Relaxed crystal structures

K2NaScO3 (Cmme), relaxed in r2SCAN+rVV10:
{"group": "Cmme", "cell": {"a": 6.471, "b": 11.099, "c": 6.839}, "sites": [["K", "4a", 0.25, 0, 0], ["K", "4g", 0, 0.25, 0.3416], ["Na", "4b", 0.25, 0, 0.5], ["Sc", "4g", 0, 0.25, 0.8296], ["O", "4e", 0.25, 0.25, 0], ["O", "8m", 0, 0.1015, 0.6795]]}

Na2CoScO4 (P2/m), relaxed in r2SCAN+rVV10:
{"group": "P2/m", "cell": {"a": 5.133, "b": 3.023, "c": 5.61, "beta": 108.42}, "sites": [["Na", "1f", 0, 0.5, 0.5], ["Na", "1g", 0.5, 0, 0.5], ["Sc", "1e", 0.5, 0.5, 0], ["Co", "1a", 0, 0, 0], ["O", "2n", 0.2144, 0.5, 0.1971], ["O", "2m", 0.7496, 0, 0.2065]]}

CoSc(BO3)2 (R-3), relaxed in r2SCAN+rVV10:
{"group": "R-3", "cell": {"a": 4.585, "c": 14.543}, "sites": [["Sc", "3a", 0, 0, 0], ["Co", "3b", 0, 0, 0.5], ["B", "6c", 0, 0, 0.2403], ["O", "18f", 0.2897, -0.0194, 0.244]]}

ScBO3 (R-3c), relaxed in r2SCAN+rVV10:
{"group": "R-3c", "cell": {"a": 4.757, "c": 15.223}, "sites": [["Sc", "6b", 0, 0, 0], ["B", "6a", 0, 0, 0.25], ["O", "18e", 0.2896, 0, 0.25]]}

ScRh(BO3)2 (R-3), relaxed in r2SCAN+rVV10:
{"group": "R-3", "cell": {"a": 4.702, "c": 14.828}, "sites": [["Sc", "3a", 0, 0, 0], ["Rh", "3b", 0, 0, 0.5], ["B", "6c", 0, 0, 0.2446], ["O", "18f", 0.2904, -0.004, 0.2472]]}

CoSc(BO3)2 (P21/c), relaxed in r2SCAN+rVV10:
{"group": "P2_1/c", "cell": {"a": 7.274, "b": 4.558, "c": 5.452, "beta": 103.03}, "sites": [["Co", "2a", 0, 0, 0], ["Sc", "2b", 0.5, 0, 0], ["B", "4e", 0.2298, -0.0038, 0.4957], ["O", "4e", 0.2323, 0.695, 0.511], ["O", "4e", 0.3854, 0.1365, 0.6358], ["O", "4e", 0.0887, 0.156, 0.3409]]}

CoSc(BO3)2 (R32), relaxed in r2SCAN+rVV10:
{"group": "R32", "cell": {"a": 4.585, "c": 29.065}, "sites": [["Sc", "6c", 0, 0, 0.3789], ["Co", "6c", 0, 0, 0.1291], ["B", "3a", 0, 0, 0], ["B", "3b", 0, 0, 0.5], ["B", "6c", 0, 0, 0.7588], ["O", "9d", 0.7021, 0, 0], ["O", "9e", 0.6988, 0, 0.5], ["O", "18f", 0.2879, -0.0232, 0.7565]]}
